Relaxed structures from a DFT study of Nb at the coincidence interface of Mo(110) with TiN(001)

They can include metastable forms and reference structures, such as a clean host or a free molecule. Learned potentials proposed many of the starting structures, and made any amorphous part.

A slab (Mo70N40NbTi40), relaxed in r2SCAN with the first 32 atoms held:
151
Lattice="8.1857 0 0 1.819 10.29 0 0 0 33.25" pbc="T T F"
N 4.089 0.005 12.863
N 6.086 2.062 12.922
N 3.911 8.238 12.922
N 8.182 0.005 13.041
Ti 6.168 0.064 13.035
Ti 4.034 2.011 12.991
Ti 6.02 4.098 13.034
Ti 3.977 6.202 13.034
Ti 5.963 8.289 12.991
Ti 3.829 10.236 13.035
N 2.019 2.01 13.082
Ti 8.172 2.113 13.133
N 4.009 4.092 13.115
N 8.086 4.113 13.121
Ti 1.993 4.152 13.093
Ti 8.005 6.148 13.093
N 1.911 6.187 13.121
N 5.988 6.208 13.115
Ti 1.825 8.187 13.133
N 7.979 8.29 13.082
Mo 4.084 3.924 15.32
Mo 5.913 6.376 15.32
Mo 2.296 1.404 15.428
Mo 7.701 8.896 15.428
Mo 7.676 1.217 15.636
Mo 5.024 1.285 15.592
Mo 6.889 3.854 15.612
Mo 3.108 6.446 15.612
Mo 4.973 9.015 15.592
Mo 2.321 9.083 15.636
Mo 1.295 3.851 15.683
Mo 8.702 6.449 15.683
Nb 3.038 1.048 4.783
N 2.082 0.03 6.343
N 4.009 2.044 6.338
N 8.097 2.088 6.54
N 6.031 4.12 6.514
N 3.954 6.175 6.505
N 8.048 6.176 6.544
N 1.88 8.235 6.499
N 5.989 8.187 6.549
N 8.003 10.269 6.525
N 1.923 4.166 6.582
Ti 6.014 10.195 6.628
Ti 8.178 -0.001 6.67
Ti 6.102 2.074 6.666
Ti 1.9 2.161 6.659
Ti 3.994 4.154 6.689
Ti 8.057 4.15 6.731
Ti 1.904 6.187 6.727
Ti 6.007 6.162 6.723
Ti 3.914 8.198 6.661
Ti 8.041 8.205 6.718
Ti 2.067 0.023 8.63
Ti 4.022 2.045 8.646
N 0.012 0.009 8.699
Ti 6.145 0.007 8.728
N 6.081 2.06 8.685
Ti 8.138 2.061 8.739
N 3.991 4.113 8.734
Ti 6.026 4.11 8.738
Ti 3.955 6.174 8.736
Ti 1.88 8.249 8.722
N 3.916 8.243 8.684
Ti 5.956 8.238 8.742
N 8.014 8.234 8.745
N 5.92 10.289 8.707
N 1.991 2.069 8.763
Ti 1.956 4.119 8.769
N 8.083 4.122 8.757
N 1.908 6.183 8.756
N 6.001 6.173 8.759
Ti 8.047 6.179 8.768
N 2.042 0.006 10.841
Ti 4.088 0.01 10.844
N 4.039 2.064 10.842
Ti 6.102 2.058 10.838
Ti 3.897 8.24 10.84
Ti 0.002 0.006 10.86
N 6.142 0.006 10.875
Ti 1.987 2.057 10.917
N 8.141 2.061 10.911
N 1.95 4.119 10.938
Ti 3.994 4.114 10.903
N 6.045 4.124 10.904
Ti 8.097 4.111 10.884
Ti 1.901 6.188 10.89
N 3.952 6.175 10.902
Ti 6.004 6.181 10.914
N 8.048 6.18 10.94
N 1.86 8.239 10.905
N 5.958 8.237 10.877
Ti 8.012 8.247 10.879
Mo 4.089 0.005 17.677
Mo 3.177 2.6 17.727
Mo 5.878 2.579 17.712
Mo 4.998 5.15 17.71
Mo 4.118 7.721 17.711
Mo 6.821 7.701 17.727
Mo 1.366 0.045 17.779
Mo 0.46 2.551 17.788
Mo 2.303 5.143 17.767
Mo 7.693 5.157 17.767
Mo 9.537 7.749 17.789
Mo 8.63 10.256 17.778
Mo 2.294 1.281 19.976
Mo 4.994 1.294 19.978
Mo 7.706 1.29 19.986
Mo 1.357 3.857 19.975
Mo 4.101 3.86 19.971
Mo 6.817 3.865 19.972
Mo 3.18 6.435 19.973
Mo 5.895 6.44 19.971
Mo 8.64 6.443 19.975
Mo 2.29 9.01 19.986
Mo 5.003 9.006 19.978
Mo 7.702 9.019 19.977
Mo 1.355 0.01 22.209
Mo 4.089 0.005 22.25
Mo 6.823 -0.001 22.209
Mo 0.461 2.577 22.198
Mo 3.174 2.584 22.21
Mo 5.883 2.556 22.21
Mo 4.998 5.149 22.195
Mo 7.719 5.138 22.183
Mo 2.278 5.161 22.184
Mo 4.113 7.744 22.21
Mo 6.822 7.715 22.209
Mo 9.535 7.723 22.199
Mo 2.283 1.27 24.448
Mo 7.692 1.313 24.428
Mo 1.339 3.865 24.418
Mo 4.105 3.855 24.437
Mo 6.825 3.875 24.383
Mo 3.172 6.423 24.383
Mo 5.891 6.444 24.436
Mo 8.658 6.433 24.418
Mo 2.305 8.986 24.428
Mo 7.715 9.027 24.447
Mo 4.991 1.312 24.473
Mo 5.006 8.986 24.472
Mo 3.043 2.574 26.51
Mo 8.61 2.612 26.515
Mo 1.388 7.683 26.515
Mo 6.955 7.721 26.507
Mo 1.166 0.106 26.579
Mo 2.333 5.086 26.56
Mo 7.666 5.207 26.559
Mo 8.833 10.189 26.577
Mo 5.409 4.013 26.749
Mo 4.589 6.282 26.748

A slab (Mo69N40NbTi40), relaxed in r2SCAN with the first 32 atoms held:
150
Lattice="8.1857 0 0 1.819 10.29 0 0 0 33.25" pbc="T T F"
N 4.089 0.005 12.863
N 6.086 2.062 12.922
N 3.911 8.238 12.922
N 8.182 0.005 13.041
Ti 6.168 0.064 13.035
Ti 4.034 2.011 12.991
Ti 6.02 4.098 13.034
Ti 3.977 6.202 13.034
Ti 5.963 8.289 12.991
Ti 3.829 10.236 13.035
N 2.019 2.01 13.082
Ti 8.172 2.113 13.133
N 4.009 4.092 13.115
N 8.086 4.113 13.121
Ti 1.993 4.152 13.093
Ti 8.005 6.148 13.093
N 1.911 6.187 13.121
N 5.988 6.208 13.115
Ti 1.825 8.187 13.133
N 7.979 8.29 13.082
Mo 4.084 3.924 15.32
Mo 5.913 6.376 15.32
Mo 2.296 1.404 15.428
Mo 7.701 8.896 15.428
Mo 7.676 1.217 15.636
Mo 5.024 1.285 15.592
Mo 6.889 3.854 15.612
Mo 3.108 6.446 15.612
Mo 4.973 9.015 15.592
Mo 2.321 9.083 15.636
Mo 1.295 3.851 15.683
Mo 8.702 6.449 15.683
N 2.042 0.005 6.498
N 6.135 0.005 6.498
N 4.043 2.067 6.505
N 8.137 2.067 6.509
N 1.952 4.123 6.532
N 6.045 4.124 6.524
N 3.952 6.176 6.524
N 8.045 6.177 6.532
N 1.859 8.233 6.509
N 5.953 8.233 6.505
Ti 4.089 0.005 6.669
Ti 8.181 0.005 6.69
Ti 1.997 2.068 6.703
Ti 6.09 2.07 6.685
Ti 3.998 4.125 6.712
Ti 8.091 4.125 6.714
Ti 1.906 6.175 6.714
Ti 5.999 6.175 6.713
Ti 3.906 8.231 6.685
Ti 8 8.232 6.703
Ti 2.038 0.005 8.713
N 4.089 0.005 8.676
Ti 6.139 0.005 8.713
N 8.181 0.005 8.716
N 1.996 2.065 8.735
Ti 4.041 2.066 8.722
N 6.091 2.065 8.701
Ti 8.14 2.064 8.722
Ti 1.952 4.121 8.746
Ti 6.044 4.125 8.739
N 8.091 4.122 8.747
N 1.905 6.178 8.747
Ti 3.953 6.175 8.739
Ti 8.045 6.179 8.746
Ti 1.857 8.236 8.722
N 3.905 8.235 8.701
Ti 5.955 8.234 8.722
N 8 8.235 8.735
N 3.997 4.122 8.752
N 5.999 6.178 8.752
Ti 4.089 0.005 10.831
Ti 6.102 2.06 10.843
Ti 3.895 8.24 10.843
N 2.038 0.005 10.872
N 6.14 0.005 10.872
Ti 8.182 0.005 10.861
Ti 1.989 2.057 10.88
N 4.041 2.064 10.872
N 8.141 2.062 10.904
N 1.95 4.12 10.932
Ti 3.994 4.117 10.909
N 6.046 4.125 10.903
Ti 8.098 4.114 10.886
Ti 1.899 6.186 10.885
N 3.951 6.176 10.903
Ti 6.003 6.183 10.908
N 8.046 6.18 10.932
N 1.856 8.238 10.904
N 5.955 8.236 10.872
Ti 8.008 8.243 10.879
Mo 4.088 0.007 17.672
Mo 3.176 2.605 17.731
Mo 5.88 2.583 17.71
Mo 4.999 5.151 17.711
Mo 4.116 7.719 17.714
Mo 6.819 7.698 17.725
Mo 1.366 0.047 17.775
Mo 0.457 2.551 17.785
Mo 2.301 5.143 17.769
Mo 7.697 5.158 17.771
Mo 9.539 7.75 17.788
Mo 8.629 10.255 17.779
Mo 2.289 1.288 19.972
Mo 4.994 1.294 19.98
Mo 7.709 1.296 19.985
Mo 1.355 3.867 19.986
Mo 4.102 3.857 19.973
Mo 6.813 3.864 19.974
Mo 3.182 6.433 19.967
Mo 5.9 6.439 19.973
Mo 8.635 6.442 19.976
Mo 2.287 9.005 19.982
Mo 5 9.007 19.971
Mo 7.705 9.018 19.968
Mo 1.363 0.013 22.205
Mo 4.099 0.019 22.23
Mo 6.826 -0.001 22.2
Mo 3.17 2.588 22.202
Mo 5.894 2.563 22.231
Mo 8.635 2.573 22.206
Mo 4.993 5.146 22.201
Mo 7.71 5.136 22.202
Mo 2.273 5.153 22.19
Mo 4.103 7.737 22.202
Mo 6.817 7.725 22.21
Mo 9.541 7.721 22.194
Mo 2.277 1.277 24.435
Mo 4.996 1.29 24.416
Mo 7.707 1.298 24.437
Mo 4.095 3.847 24.436
Mo 1.345 3.869 24.4
Mo 3.198 6.434 24.439
Mo 5.912 6.438 24.434
Mo 8.638 6.438 24.423
Mo 2.278 9.002 24.398
Mo 7.707 9.025 24.444
Mo 6.806 3.861 24.454
Mo 5.003 9.019 24.459
Mo 7.787 5.216 26.505
Mo 4.063 7.694 26.517
Mo 6.8 7.68 26.521
Mo 1.256 0.018 26.562
Mo 0.535 2.564 26.571
Mo 2.933 2.709 26.598
Mo 2.293 5.108 26.575
Nb 5.016 5.133 26.627
Mo 9.515 7.776 26.569
Mo 8.847 10.156 26.586
